Relaxed surfaces of Y3Ni25 (P-3m1)

Miller indices refer to the conventional cell with roughly a = 8.2 Å, c = 11.8 Å. A slab's termination, or an adsorbate's site, needn't be the most stable one. Unless it was free, the lattice is the bulk crystal's, which may come from another functional.

A (0001) slab (50 Ni and 6 Y atoms, net moment 28.4 μB), relaxed in r2SCAN with the first 19 atoms held:
56
Lattice="8.2271 0 0 -4.1135 7.1249 0 0 0 25.3975" pbc="T T F"
Y 4.114 2.375 11.593
Y 0 0 11.7
Ni -1.191 2.67 11.689
Ni 1.191 2.67 11.689
Ni -2.397 4.758 11.689
Ni 2.397 4.758 11.689
Ni -1.206 6.821 11.689
Ni 1.206 6.821 11.689
Ni 0 4.75 12.875
Ni 2.056 1.187 13.522
Ni 6.171 1.187 13.522
Ni 4.114 4.751 13.522
Ni 4.114 0 13.672
Ni -2.057 3.562 13.672
Ni 2.057 3.562 13.672
Ni 0 2.374 13.821
Ni -2.058 5.938 13.821
Ni 2.058 5.938 13.821
Ni 4.114 2.375 14.468
Y 0 4.75 7.745
Ni 2.388 0.025 7.759
Ni 5.839 0.025 7.759
Ni 1.216 2.056 7.759
Ni 7.011 2.056 7.759
Ni 2.941 5.044 7.759
Ni 5.286 5.044 7.759
Y 4.114 2.375 7.911
Ni 0 0 8.582
Ni -2.046 3.569 9.552
Ni 2.046 3.569 9.552
Ni 0 7.112 9.552
Ni 0 2.358 9.69
Ni -2.072 5.946 9.69
Ni 2.072 5.946 9.69
Ni 2.061 1.19 9.86
Ni 6.166 1.19 9.86
Ni 4.114 4.745 9.86
Ni 0 4.75 10.516
Y 0 0 15.61
Ni 2.911 0.331 15.651
Ni 5.316 0.331 15.651
Ni 1.742 2.355 15.651
Ni 6.485 2.355 15.651
Ni 2.945 4.438 15.651
Ni 5.282 4.438 15.651
Y 0 4.75 15.716
Ni 4.114 2.375 16.912
Ni 0 2.363 17.335
Ni -2.067 5.944 17.335
Ni 2.067 5.944 17.335
Ni -2.03 3.578 17.649
Ni 2.03 3.578 17.649
Ni 0 7.094 17.649
Ni 2.021 1.167 17.669
Ni 6.206 1.167 17.669
Ni 4.114 4.791 17.669
